Relaxed structures: Cu3Ag on amorphous ZrO2

The learned potential PET-MAD made the oxide and the electrode by melting and quenching. DFT then relaxed the atoms toward forces of 0.1 eV/Å.

A periodic stack of oxide and electrode (Ag23Cu70O84Zr42), relaxed in r2SCAN:
219
Lattice="10.5 0 0 0 10.5 0 0 0 26.38" pbc="T T T"
Zr 1.868 2.23 0.076
Zr 1.829 7.934 0.17
Zr 9.529 0.103 0.367
O 0.296 9.062 0.42
Zr 7.295 2.648 0.57
O 3.216 3.809 0.592
Zr 9.697 5.298 0.635
O 3.53 6.329 0.93
O 0.873 6.31 1.018
O 3.098 0.909 1.084
O 5.701 9.311 1.063
O 0.687 3.702 1.23
O 6.197 6.747 1.213
O 0.53 1.132 1.593
O 5.83 1.415 1.581
O 5.822 4.056 1.616
O 2.933 8.844 1.595
O 8.538 3.985 1.738
O 8.46 9.197 1.814
O 8.386 1.277 1.89
Zr 2.237 5.011 1.96
O 8.968 6.479 2.166
Zr 4.557 7.694 2.213
Zr 6.882 10.251 2.562
Zr 2.095 0.037 2.66
Zr 7.192 5.543 2.721
Zr 10.02 2.401 2.943
Zr 5.254 2.814 3.219
O 3.417 4.022 3.325
O 2.773 6.64 3.439
Zr 9.31 8.066 3.417
O 0.633 9.048 3.414
O 5.383 6.33 3.546
O 3.706 1.451 3.614
O 5.491 8.988 3.625
O 0.37 4.06 3.804
O 1.191 1.448 4.035
O 6.909 3.898 3.998
O 6.207 1.06 4.148
O 3.019 9.56 4.192
O 7.769 6.836 4.283
O 8.003 9.407 4.365
O 9.219 1.484 4.63
O 0.1 6.858 4.832
Zr 4.014 5.565 4.923
Zr 2.596 2.821 5.042
Zr 1.827 8.049 4.971
Zr 4.445 0.134 5.087
O 4.691 3.513 5.295
Zr 6.237 7.779 5.262
Zr 0.129 4.94 5.629
O 3.93 7.555 5.63
O 2.272 4.873 5.654
Zr 7.671 0.495 5.77
Zr 0.329 0.904 5.995
O 5.858 5.824 5.988
Zr 6.798 3.972 6.135
O 5.987 9.736 6.141
O 3.18 1.252 6.174
O 8.78 4.414 6.173
O 1.146 9.558 6.163
O 0.877 2.841 6.269
O 6.741 2.046 6.564
O 9.216 0.39 7.034
Cu 4.068 7.732 7.665
Cu 6.425 6.329 7.864
Ag 1.873 6.416 7.867
Cu 1.931 9.191 7.963
Ag 8.701 7.675 8.056
Cu 6.357 8.81 8.121
Cu 8.73 4.883 8.166
Ag 5.574 1.741 8.51
Ag 0.873 3.881 8.648
Cu 4.35 5.334 8.624
Ag 2.678 1.358 8.674
Cu 8.533 10.268 8.793
Cu 4.191 9.706 9.098
Cu 6.557 4.114 9.242
Ag 10.478 1.412 9.546
Ag 10.463 6.265 9.708
Cu 5.18 7.306 9.782
Cu 4.181 3.323 9.942
Cu 2.618 7.96 9.915
Cu 7.589 6.139 9.962
Ag 0.057 9.029 10.047
Cu 6.512 10.375 9.971
Cu 7.616 2.13 10.307
Cu 2.617 5.262 10.261
Cu 9.182 4.085 10.535
Cu 7.929 8.528 10.661
Cu 4.506 1.087 10.779
Cu 2.025 2.854 10.824
Cu 5.172 5.164 11.049
Ag 2.111 0.087 11.137
Cu 8.9 0.264 11.375
Ag 4.952 9.098 11.575
Cu 3.592 6.802 11.845
Cu 0.9 4.861 11.892
Cu 9.054 6.476 11.874
Cu 6.421 6.964 11.944
Cu 1.008 7.394 11.914
Cu 10.421 2.38 11.965
Cu 5.651 2.903 11.953
Cu 7.347 4.693 11.998
Cu 6.661 0.663 12.207
Cu 3.362 4.259 12.471
Cu 8.14 2.505 12.679
Cu 9.41 8.714 12.734
Cu 2.063 2.028 13.11
Cu 0.375 0.202 13.197
Cu 9.488 4.409 13.193
Ag 2.842 8.878 13.251
Ag 4.453 0.625 13.446
Ag 6.826 8.93 13.602
Cu 2.137 6.417 13.845
Cu 8.556 0.411 13.915
Cu 5.786 4.469 13.857
Cu 7.601 6.356 14.023
Cu 10.094 6.548 14.093
Ag 4.829 6.898 14.192
Cu 6.506 1.994 14.404
Cu 10.054 2.308 14.463
Ag 1.377 4.124 14.499
Cu 0.698 8.634 14.521
Ag 3.924 2.92 14.766
Cu 7.93 4.049 14.953
Ag 2.33 0.362 15.195
Cu 8.909 8.666 15.18
Cu 4.792 9.266 15.374
Cu 10.26 0.246 15.745
Cu 2.711 7.836 15.743
Cu 7.099 10.411 15.787
Cu 6.274 5.561 16.131
Cu 0.9 6.173 16.116
Cu 6.853 7.934 16.108
Cu 8.354 2.019 16.206
Ag 3.488 5.256 16.228
Cu 8.681 6.285 16.203
Cu 9.953 4.155 16.349
Cu 5.022 0.969 16.391
Cu 1.173 2.333 16.5
Cu 6.02 3.175 16.468
Cu 4.757 7.34 17.121
Ag 0.244 8.431 17.147
Ag 3.583 2.757 17.541
Ag 3.29 9.638 17.498
Cu 7.865 4.23 17.669
Cu 1.441 4.418 17.824
Ag 8.78 10.27 17.822
Cu 0.918 0.323 17.88
Cu 2.341 6.964 18.008
Ag 6.039 9.527 18.043
Cu 9.799 2.341 18.12
Cu 6.999 1.786 18.216
Cu 5.343 4.698 18.23
Cu 9.995 6.046 18.16
Cu 7.013 6.644 18.26
O 2.189 0.123 19.496
Zr 2.005 2.14 19.804
O 2.824 7.358 19.89
O 1.975 4.304 20.025
O 7.23 0.991 20.089
O 9.9 6.555 20.054
O 10.487 2.409 20.165
O 4.806 4.75 20.225
O 6.816 6.867 20.323
O 5.019 9.581 20.509
O 8.574 4.126 20.559
Zr 0.065 4.727 20.668
Zr 2.942 9.178 20.68
Zr 6.702 4.904 20.829
Zr 8.573 2.108 21.013
Zr 3.257 5.706 21.036
O 3.539 1.936 21.107
Zr 5.479 1.044 21.296
O 1.072 9.221 21.539
Zr 10.173 7.801 21.624
Zr 6.299 8.281 21.623
O 8.391 8.731 21.591
O 6.62 2.834 21.655
O 1.291 6.25 21.815
O 4.456 7.272 22.179
O 0.154 3.855 22.498
O 6.508 10.226 22.503
O 2.879 4.556 22.699
O 3.255 9.572 22.717
O 9.066 1.124 22.789
O 1.415 1.483 22.847
O 6.577 5.231 22.825
O 9.675 6.365 23.029
O 4.957 1.768 23.139
Zr 3.102 2.604 23.291
Zr 8.284 9.751 23.469
O 8.317 3.529 23.617
O 10.174 9.035 23.623
Zr 1.395 10.129 23.576
Zr 1.121 5.326 23.693
O 7.177 7.867 23.74
Zr 6.277 3.189 23.806
Zr 10.075 2.544 24.088
Zr 8.168 5.668 24.115
Zr 3.919 8.025 24.061
O 4.529 3.955 24.559
O 1.521 3.384 24.695
O 2.268 6.743 24.688
O 5.176 9.375 24.982
O 3.271 1.464 25.064
O 10 4.811 25.054
O 2.512 9.216 25.106
O 0.499 0.867 25.243
O 5.185 6.791 25.196
O 6.195 1.741 25.439
O 8.042 9.766 25.526
O 6.884 4.338 25.617
O 8.949 2.087 25.873
O 8.323 6.652 25.904
Zr 6.738 8.061 25.927
Zr 4.736 0.493 26.142
Zr 4.883 5 26.235

A periodic stack of oxide and electrode (Ag23Cu70O84Zr42), relaxed in r2SCAN:
219
Lattice="10.5 0 0 0 10.5 0 0 0 26.9618" pbc="T T T"
O 10.072 5.041 0.219
Zr 7.689 1.443 0.35
Zr 3.491 3.2 0.617
Zr 3.412 10.391 0.567
O 6.928 9.882 0.755
O 7.069 3.403 0.875
O 5.447 6.484 0.963
Zr 9.503 6.701 1.137
O 4.442 8.785 1.151
O 9.531 2.193 1.335
O 1.602 2.636 1.273
O 1.605 10.441 1.523
O 1.934 7.409 1.668
O 9.881 9.237 1.715
O 4.229 1.43 1.824
O 3.696 4.68 1.979
Zr 3.799 7.042 2.208
O 8.432 5.207 2.326
O 7.334 1.282 2.454
O 7.772 7.616 2.472
Zr 7.934 9.551 2.55
Zr 0.629 1.743 2.751
Zr 7.884 3.336 2.839
Zr 1.042 8.616 3.041
O 10.194 7.034 3.136
Zr 5.348 1.074 3.573
O 3.132 8.552 3.607
O 5.825 3.133 3.725
O 6.2 9.741 3.714
O 2.069 2.731 3.9
O 9.676 2.81 3.869
O 0.825 0.132 3.992
Zr 3.552 4.316 3.958
O 4.809 6.122 4.011
Zr 8.461 6.375 4.097
O 2.212 5.73 4.164
O 8.818 9.787 4.419
O 7.794 4.402 4.688
O 3.742 0.595 4.778
O 0.983 8.341 5.242
O 7.211 7.495 5.309
O 6.448 1.201 5.463
O 9.856 5.773 5.544
Zr 3.175 9.163 5.537
O 4.034 3.212 5.651
Zr 7.05 9.713 5.68
Zr 2.358 1.882 5.764
Zr 9.746 3.629 5.76
Zr 5.305 6.823 5.823
Zr 6.334 3.286 5.873
Zr 1.362 6.18 5.9
Zr 10.412 10.145 5.861
O 0.207 1.724 6.187
O 1.257 4.149 6.18
O 3.27 7.155 6.222
O 5.153 8.93 6.162
O 1.992 10.447 6.571
O 5.763 5.096 6.661
O 8.141 3.174 6.86
O 8.685 9.901 6.886
Ag 3.003 3.568 7.956
Cu 0.614 2.137 8.503
Cu 5.551 4.994 8.63
Cu 7.456 3.051 8.694
Cu 8.847 9.413 8.734
Cu 6.828 0.567 8.777
Ag 0.297 7.693 8.799
Ag 2.509 6.099 8.919
Cu 5.159 2.348 9.087
Ag 1.379 10.211 9.085
Ag 6.459 7.911 9.23
Cu 9.099 1.167 9.639
Cu 7.876 5.678 9.587
Cu 2.784 1.84 9.822
Cu 1.314 3.882 10.039
Cu 3.857 4.045 10.3
Ag 4.915 10.129 10.411
Ag 9.18 3.589 10.535
Cu 10.49 5.879 10.571
Cu 4.688 6.305 10.581
Cu 8.792 7.746 10.598
Cu 7.034 1.909 10.811
Cu 6.268 4.294 10.842
Ag 2.561 8.164 10.82
Cu 7.61 9.907 10.761
Cu 10.148 9.769 10.92
Cu 0.503 1.712 11.058
Cu 4.667 2.04 11.519
Cu 2.329 5.574 11.525
Ag 2.538 0.203 11.814
Cu 2.404 2.839 12.142
Ag 6.302 7.91 12.094
Ag 8.387 5.769 12.215
Cu 8.902 1.077 12.273
Cu 0.211 7.657 12.29
Cu 0.476 4.292 12.411
Cu 6.494 0.408 12.659
Cu 4.193 4.318 12.701
Cu 3.871 6.979 12.787
Cu 6.431 3.133 12.907
Cu 8.883 3.301 13.128
Cu 4.447 9.488 13.131
Ag 8.551 9.114 13.2
Cu 0.381 10.123 13.203
Cu 6.008 5.59 13.405
Cu 0.413 2.066 13.541
Cu 1.613 6.124 13.726
Cu 2.188 8.604 13.68
Ag 4.612 1.463 14.045
Cu 2.275 0.726 14.345
Cu 9.816 5.361 14.387
Cu 7.656 7.084 14.422
Cu 7.449 1.76 14.561
Ag 2.257 3.671 14.685
Cu 5.224 7.73 14.665
Cu 10.343 7.698 14.744
Cu 3.903 5.691 14.815
Cu 7.646 4.367 14.869
Cu 9.495 0.606 14.991
Cu 6.574 9.903 14.97
Cu 5.254 3.626 15.125
Cu 9.627 3.094 15.467
Cu 6.072 5.741 15.944
Ag 4.01 9.726 15.865
Ag 2.179 7.217 16.017
Cu 8.658 9.019 15.999
Ag 1.043 9.725 16.009
Cu 1.023 1.834 16.095
Cu 5.854 1.339 16.326
Cu 8.577 6.506 16.448
Cu 3.545 2.095 16.518
Cu 6.53 8.046 16.635
Ag 0.392 5.137 16.756
Cu 8.158 1.742 16.919
Cu 3.88 4.598 17.004
Cu 8.427 4.22 17.246
Cu 4.391 6.952 17.206
Cu 10.456 7.792 17.367
Cu 7.027 10.222 17.686
Ag 6.118 3.476 17.767
Cu 1.968 3.464 17.866
Cu 10.179 2.651 17.967
Ag 9.809 10.414 18.047
Cu 1.992 0.968 18.127
Cu 6.787 6.047 18.192
Cu 2.348 5.939 18.412
Cu 8.19 8.216 18.419
Ag 2.482 8.815 18.402
Ag 4.536 0.409 18.463
Cu 9.238 6.012 18.638
Cu 3.947 2.922 19.03
Ag 5.362 8.33 19.053
Cu 4.674 5.493 19.243
O 0.29 2.742 19.885
O 1.729 6.438 20.225
O 7.858 8.151 20.446
O 7.849 1.704 20.511
O 9.551 5.874 20.496
Zr 0.613 4.693 20.583
Zr 7.521 10.074 20.704
O 4.921 2.594 20.771
O 9.75 10.289 21.042
O 4.362 5.406 21.169
O 2.111 9.122 21.219
Zr 9.739 1.86 21.296
O 5.591 9.918 21.349
Zr 6.715 3.081 21.501
Zr 2.922 6.86 21.733
Zr 8.316 6.742 21.794
Zr 3.575 10.429 21.81
O 2.543 1.721 21.969
Zr 3.604 3.6 22.044
O 9.89 3.759 22.06
O 7.299 4.916 22.113
O 1.89 4.791 22.198
Zr 0.472 9.373 22.495
O 9.483 8.069 22.724
O 6.599 7.372 22.893
O 4.083 8.458 22.867
O 7.635 10.262 22.87
O 7.98 2.326 23.053
O 5.413 3.47 23.142
O 10.425 1.135 23.169
O 1.613 7.424 23.28
O 4.751 0.653 23.492
O 3.805 5.679 23.543
Zr 5.923 9.289 23.556
O 2.178 10.171 23.607
Zr 5.841 5.622 23.65
O 9.053 5.979 23.887
Zr 8.95 3.954 23.958
Zr 1.704 1.603 24.134
O 3.088 3.129 24.076
Zr 8.647 0.668 24.439
O 0.452 3.749 24.57
Zr 2.121 5.09 24.59
O 10.124 9.548 24.568
Zr 2.936 8.293 24.706
Zr 5.083 2.195 24.813
O 7.112 4.48 24.908
Zr 9.032 7.753 24.87
O 7.384 8.906 25.071
O 5.678 6.569 25.388
O 4.79 9.104 25.416
O 6.715 1.241 25.471
O 8.956 2.573 25.595
O 2.522 6.66 25.691
O 0.891 1.271 25.903
O 3.709 1.441 26.167
O 4.919 3.812 26.236
O 2.196 9.422 26.197
O 8.992 0.188 26.447
O 2.162 4.07 26.358
O 10.272 7.831 26.469
Zr 0.211 3.221 26.724
O 7.881 6.821 26.736
Zr 6.508 5.11 26.782
Zr 6.075 8.204 26.785
Zr 0.281 9.835 26.816

A periodic stack of oxide and electrode (Ag23Cu70O84Zr42), relaxed in r2SCAN:
219
Lattice="10.5 0 0 0 10.5 0 0 0 26.8604" pbc="T T T"
Zr 7.298 9.304 0.034
O 3.771 10.123 0.039
O 3.035 3.119 0.144
O 8.128 4.192 0.117
Zr 5.649 6.196 0.064
Zr 0.739 5.509 0.168
Zr 2.801 8.391 0.153
Zr 6.954 2.436 0.285
O 10.123 0.913 0.54
Zr 1.135 2.292 0.769
O 3.87 6.618 0.778
O 7.545 0.626 0.948
O 5.063 1.643 0.852
O 5.796 4.274 1.122
O 1.468 7.13 1.319
O 5.742 8.939 1.308
O 7.16 6.62 1.405
O 9.694 6.076 1.551
O 0.982 4.132 1.669
Zr 4.121 3.436 1.828
O 8.516 9.002 1.823
O 2.558 1.186 1.906
Zr 8.086 4.895 2.12
Zr 4.464 0.055 2.157
Zr 9.049 0.621 2.337
O 3.19 8.879 2.259
O 7.899 2.686 2.357
Zr 10.247 7.769 2.568
O 0.179 1.964 2.853
Zr 3.154 6.878 2.923
Zr 6.771 8.118 2.912
O 0.172 9.791 2.945
O 3.069 4.766 3.014
O 5.235 6.769 3.151
O 4.685 2.178 3.252
O 6.121 10.143 3.393
Zr 1.592 0.617 3.658
O 9.387 4.31 3.728
Zr 0.944 3.988 3.804
O 8.654 7.352 3.846
O 6.771 4.661 3.932
O 1.192 7.08 3.87
O 3.454 0.03 4.382
O 8.485 0.861 4.353
O 2.173 2.51 4.415
Zr 7.904 2.958 4.491
O 3.546 6.857 4.986
O 6.469 8.156 4.976
Zr 5.513 5.972 5.068
Zr 4.154 2.655 5.174
Zr 6.519 10.405 5.334
O 6.235 1.958 5.433
O 0.949 0.286 5.641
O 1.253 4.841 5.553
O 4.522 4.439 5.87
Zr 1.653 6.761 5.891
Zr 8.291 7.612 5.895
O 9.25 2.662 6.019
O 10.242 7.399 6.207
Zr 9.692 0.758 6.326
O 8.253 9.704 6.27
O 7.103 6.058 6.379
Zr 3.204 10.136 6.39
O 3.505 1.652 6.74
O 5.145 9.906 6.653
O 2.313 8.451 6.903
Ag 9.962 3.714 7.995
Cu 9.948 7.248 8.116
Cu 3.11 4.563 8.22
Cu 7.204 6.132 8.313
Cu 2.801 1.75 8.484
Ag 5.778 2.142 8.759
Ag 3.087 7.38 8.841
Ag 6.807 9.99 8.827
Ag 9.693 9.798 8.872
Cu 1.039 5.654 9.005
Cu 1.843 9.847 9.054
Cu 0.403 1.449 9.264
Cu 7.591 3.979 9.446
Cu 5.165 5.11 9.422
Cu 5.566 7.76 9.449
Cu 8.386 1.595 9.565
Cu 8.176 7.921 9.691
Cu 4.235 10.022 9.698
Cu 1.554 3.451 9.814
Cu 9.208 5.732 9.816
Cu 3.918 3.185 10.241
Cu 0.38 7.791 10.268
Cu 2.963 5.483 10.526
Cu 9.773 3.445 10.551
Cu 2.514 1.156 10.713
Cu 6.804 6.13 10.734
Cu 6.391 0.767 11.047
Cu 2.647 8.593 11.146
Cu 6.191 3.19 11.167
Cu 0.625 10.04 11.184
Cu 8.627 10.109 11.265
Cu 6.635 8.69 11.523
Ag 0.56 5.564 11.687
Cu 4.682 7.208 11.693
Cu 0.421 1.804 11.88
Cu 8.097 4.501 11.939
Cu 8.374 2.022 12.045
Ag 8.802 7.171 12.145
Cu 4.602 9.945 12.05
Cu 4.359 1.864 12.225
Cu 2.272 3.484 12.158
Cu 4.56 4.677 12.215
Cu 2.71 6.355 12.776
Cu 2.348 0.419 12.954
Ag 0.74 8.213 13.012
Cu 10.091 3.743 13.14
Cu 6.473 6.153 13.104
Ag 7.155 0.102 13.521
Cu 3.27 8.635 13.514
Ag 9.948 0.025 13.625
Ag 6.364 3.307 13.781
Cu 5.679 8.344 13.835
Cu 3.64 3.161 14.148
Cu 1.694 4.706 14.318
Cu 8.28 5.13 14.28
Cu 10.367 6.249 14.42
Ag 4.573 0.385 14.569
Ag 1.046 2.124 14.551
Cu 8.739 2.235 14.571
Ag 4.396 5.704 14.71
Ag 8.232 7.984 14.68
Cu 2.113 7.171 15.085
Ag 1.816 9.989 15.392
Cu 10.09 4.041 15.62
Cu 4.113 8.39 15.728
Cu 6.867 1.474 15.889
Cu 8.704 10.305 15.897
Cu 3.038 1.766 16.045
Cu 6.356 9.492 16.012
Cu 5.129 3.133 16.067
Cu 0.007 8.112 16.131
Cu 7.512 4.055 16.246
Cu 2.919 4.243 16.351
Ag 6.22 6.792 16.403
Cu 8.976 6.093 16.499
Cu 1.012 5.841 16.671
Ag 9.111 1.99 17.233
Cu 3.467 6.539 17.184
Cu 4.985 0.912 17.272
Cu 1.19 2.537 17.341
Cu 2.078 8.423 17.486
Ag 8.317 8.322 17.678
Cu 4.937 4.793 17.793
Ag 0.139 10.22 17.79
Cu 7.26 0.196 18.006
Cu 2.722 0.335 18
Cu 6.518 2.886 18.075
Ag 4.674 8.949 18.113
Cu 3.604 2.734 18.185
Ag 9.958 4.39 18.224
Cu 2.135 4.734 18.533
Ag 7.423 5.554 18.569
Cu 0.094 7.146 18.573
O 7.005 0.108 19.946
Zr 5.277 1.172 19.972
O 6.599 2.782 20.033
O 4.526 6.412 20.209
O 1.993 4.801 20.454
O 0.239 7.178 20.581
O 3.907 2.517 20.818
Zr 3.941 4.636 20.846
O 6.675 8.106 20.943
O 9.755 3.188 21.033
Zr 4.505 8.206 21.049
O 9.846 10.171 21.001
Zr 0.121 5.172 21.11
O 8.4 5.358 21.161
O 4.403 10.316 21.227
Zr 7.716 3.355 21.543
Zr 7.893 9.77 21.508
Zr 0.649 8.762 21.827
O 1.703 0.082 21.906
O 2.65 7.925 21.912
O 5.936 4.777 21.987
Zr 10.453 1.446 22.161
Zr 7.119 6.547 22.194
O 8.211 1.372 22.257
Zr 3.324 1.257 22.49
O 1.675 2.527 22.486
O 8.846 8.08 22.5
O 5.511 2.006 22.761
O 3.484 4.99 22.898
O 0.856 5.338 22.946
O 5.139 7.537 22.932
O 6.713 9.874 23.183
O 7.378 3.499 23.641
O 10.205 0.128 23.696
O 10.091 3.075 23.747
Zr 2.608 6.746 23.675
O 0.778 7.861 23.691
Zr 5.173 3.905 23.83
O 8.047 6.029 23.935
Zr 6.972 1.307 24.028
O 3.933 0.148 24.161
O 3.4 2.764 24.247
Zr 1.517 3.745 24.193
Zr 9.403 7.498 24.42
Zr 5.205 9.02 24.429
Zr 8.856 4.072 25.016
O 3.508 7.933 25.074
O 5.428 5.239 25.225
O 2.029 5.573 25.314
O 5.682 2.499 25.396
O 8.257 2.022 25.546
Zr 0.102 0.001 25.627
O 8.918 9.032 25.635
O 6.255 10.482 25.574
O 9.825 5.952 25.65
O 1.697 1.267 25.785
O 6.284 7.844 25.759
Zr 3.87 1.436 25.918
O 0.383 3.628 26.068
O 1.056 8.924 26.257

A periodic stack of oxide and electrode (Ag23Cu70O84Zr42), relaxed in r2SCAN:
219
Lattice="10.5 0 0 0 10.5 0 0 0 27.0352" pbc="T T T"
Zr 9.395 9.386 0.198
Zr 7.565 6.067 0.345
O 3.152 0.825 0.447
Zr 4.185 7.726 0.376
O 5.433 9.346 0.373
O 9.075 2.675 0.646
Zr 10.441 4.368 0.567
O 1.71 3.078 0.678
Zr 7.004 2.649 0.97
O 2.544 8.711 1.008
O 0.56 0.364 1.078
O 7.945 8.077 1.089
O 5.745 6.716 1.248
O 1.383 5.522 1.273
O 10.4 8.245 1.544
O 5.923 1.061 1.554
O 6.84 4.574 1.696
O 8.473 10.482 1.741
O 3.837 4.214 1.809
O 9.059 5.661 1.848
Zr 6.556 9.683 2.141
Zr 1.551 7.248 2.208
Zr 2.587 10.47 2.241
Zr 9.824 1.471 2.493
O 3.627 7.005 2.591
Zr 2.226 3.25 2.742
O 10.436 3.505 2.665
Zr 5.098 5.449 2.74
O 7.924 2.376 2.973
Zr 8.938 7.568 2.996
O 3.66 1.727 3.122
O 4.403 9.698 3.085
O 1.3 1.324 3.355
Zr 8.32 4.362 3.382
O 6.948 8.246 3.535
O 0.302 6.851 3.701
O 1.967 8.926 3.76
O 6.192 4.245 3.979
O 6.72 0.272 4.08
O 2.408 4.558 4.165
O 8.287 6.116 4.382
O 9.637 1.179 4.536
Zr 3.906 7.978 4.518
Zr 4.669 0.785 4.63
O 9.259 8.766 4.62
O 4.904 6.229 4.726
Zr 7.747 1.731 5.176
O 8.508 3.714 5.35
Zr 0.64 8.116 5.371
Zr 7.297 9.051 5.51
Zr 0.999 1.163 5.57
O 5.686 2.282 5.624
O 5.11 9.239 5.62
O 2.995 0.9 5.694
O 2.456 7.139 5.671
Zr 5.315 4.381 5.847
Zr 1.747 5.007 6.002
O 0.985 3.1 6.208
O 0.003 6.252 6.256
Zr 8.483 5.681 6.405
O 0.7 9.849 6.354
O 7.809 0.223 6.459
O 3.537 4.533 6.726
O 7.746 7.511 6.721
O 6.682 4.932 7.074
Ag 3.252 1.669 8.024
Cu 0.769 2.888 8.209
Ag 5.158 9.192 8.302
Ag 9.963 8.571 8.539
Ag 2.406 9.545 8.73
Ag 8.15 3.309 8.756
Ag 2.744 5.246 8.881
Ag 10.274 5.319 8.889
Ag 9.67 0.832 8.983
Ag 7.429 7.475 9.324
Cu 6.944 0.365 9.424
Ag 5.565 5.111 9.469
Cu 1.497 7.305 9.576
Cu 5.819 2.463 9.783
Cu 3.909 7.571 10.048
Cu 4.323 0.518 10.066
Cu 1.62 1.136 10.163
Cu 10.182 2.963 10.349
Ag 3.379 3.096 10.413
Cu 8.637 9.537 10.704
Cu 0.62 9.468 10.795
Ag 8.259 5.22 10.859
Cu 9.948 7.29 10.865
Cu 7.929 1.946 11.047
Ag 5.904 9.039 11.049
Ag 1.048 5.018 11.355
Cu 3.618 5.595 11.392
Cu 2.959 9.53 11.437
Cu 5.955 6.492 11.623
Cu 9.89 0.862 11.873
Cu 5.875 1.076 11.929
Cu 1.626 7.523 11.983
Cu 1.236 2.491 12.143
Ag 6.143 3.729 12.132
Cu 8.021 7.621 12.17
Cu 3.403 1.25 12.307
Cu 9.249 3.492 12.579
Cu 3.954 7.664 12.704
Cu 3.317 3.714 12.944
Cu 7.703 9.979 12.911
Cu 10.059 8.896 12.97
Cu 1.361 0.05 13.11
Cu 4.729 9.872 13.215
Cu 10.176 6.427 13.278
Cu 7.687 1.845 13.536
Cu 4.803 5.561 13.529
Cu 7.771 5.624 13.539
Cu 2.329 5.944 13.733
Cu 6.171 7.733 13.804
Cu 0.765 4.126 13.87
Cu 10.203 1.804 14.114
Cu 2.054 8.422 14.172
Cu 2.195 2.088 14.313
Ag 4.907 1.825 14.457
Cu 8.468 7.819 14.61
Cu 3.125 10.49 14.947
Ag 6.358 4.057 14.982
Cu 6.392 10.015 14.982
Cu 8.977 3.732 15.106
Cu 4.27 8.4 15.209
Ag 9.074 10.289 15.206
Cu 3.457 4.191 15.38
Cu 0.176 5.731 15.575
Cu 0.215 8.278 15.607
Cu 4.98 6.148 15.748
Cu 0.987 0.491 15.926
Cu 7.144 1.695 15.884
Cu 0.705 2.996 15.987
Cu 8.102 5.873 16.068
Cu 2.513 6.602 16.055
Cu 6.505 7.988 16.297
Cu 2.933 2.054 16.545
Cu 2.327 8.975 16.725
Cu 5.175 2.827 17.014
Cu 9.22 1.807 17.072
Cu 8.781 7.965 17.109
Ag 4.893 0.007 17.165
Cu 7.514 3.836 17.32
Cu 7.561 10.098 17.255
Cu 9.873 4.344 17.437
Cu 1.819 4.556 17.384
Cu 4.303 7.624 17.53
Cu 4.058 5.08 17.757
Cu 6.24 6.061 17.787
Ag 0.553 6.891 17.924
Ag 10.442 9.844 18.017
Cu 2.518 0.426 18.218
Cu 6.963 1.658 18.317
Ag 0.764 2.253 18.563
Cu 8.463 5.921 18.559
Cu 3.358 2.87 18.709
Cu 8.805 3.033 19.264
Ag 5.918 3.863 19.297
O 4.763 9.943 20.136
O 2.262 7.802 20.316
O 0.13 9.998 20.424
O 8.318 6.093 20.47
O 3.403 3.059 20.707
Zr 2.834 4.965 20.73
O 0.875 5.204 20.663
O 6.244 8.015 20.716
Zr 3.747 1.069 20.844
O 4.403 6.215 20.997
O 8.088 0.701 21.116
Zr 4.053 8.216 21.091
O 9.069 3.182 21.28
Zr 6.558 9.891 21.374
Zr 6.547 6.156 21.492
Zr 10.137 1.102 21.588
O 6.219 4.144 21.602
Zr 9.673 5.228 21.64
Zr 0.953 8.6 21.604
O 5.575 1.261 21.803
O 2.721 10.18 21.912
Zr 7.249 2.496 22.049
O 1.081 2.248 22.47
O 10.34 7.157 22.57
O 5.048 9.173 22.736
O 2.739 4.859 22.811
O 0.18 10.027 22.915
O 2.679 7.871 23.02
O 7.9 5.816 23.063
O 7.585 9.136 23.083
O 5.483 6.649 23.409
O 8.852 1.35 23.504
O 10.168 4.623 23.559
Zr 1.433 3.625 23.827
O 7.215 3.161 23.948
Zr 3.316 9.67 23.924
Zr 9.167 9.88 24.21
Zr 3.524 6.263 24.307
Zr 6.555 5.035 24.46
Zr 10.332 6.48 24.608
Zr 6.213 8.565 24.572
O 4.615 4.601 24.847
O 5.05 10.43 24.869
O 1.594 5.71 24.97
O 2.03 0.091 25.055
O 4.104 8.116 25.239
Zr 8.601 2.423 25.34
O 2.627 2.773 25.295
O 10.168 8.399 25.368
O 0.107 3.09 25.64
O 6.726 6.796 25.66
O 7.756 9.329 25.675
O 9.783 0.57 25.861
O 7.478 4.241 26.219
O 7.124 1.465 26.279
Zr 1.29 1.365 26.371
O 9.53 5.801 26.351
O 3.565 6.027 26.553
Zr 5.053 0.801 26.675
Zr 3.529 3.992 26.707
O 5.11 2.868 26.938
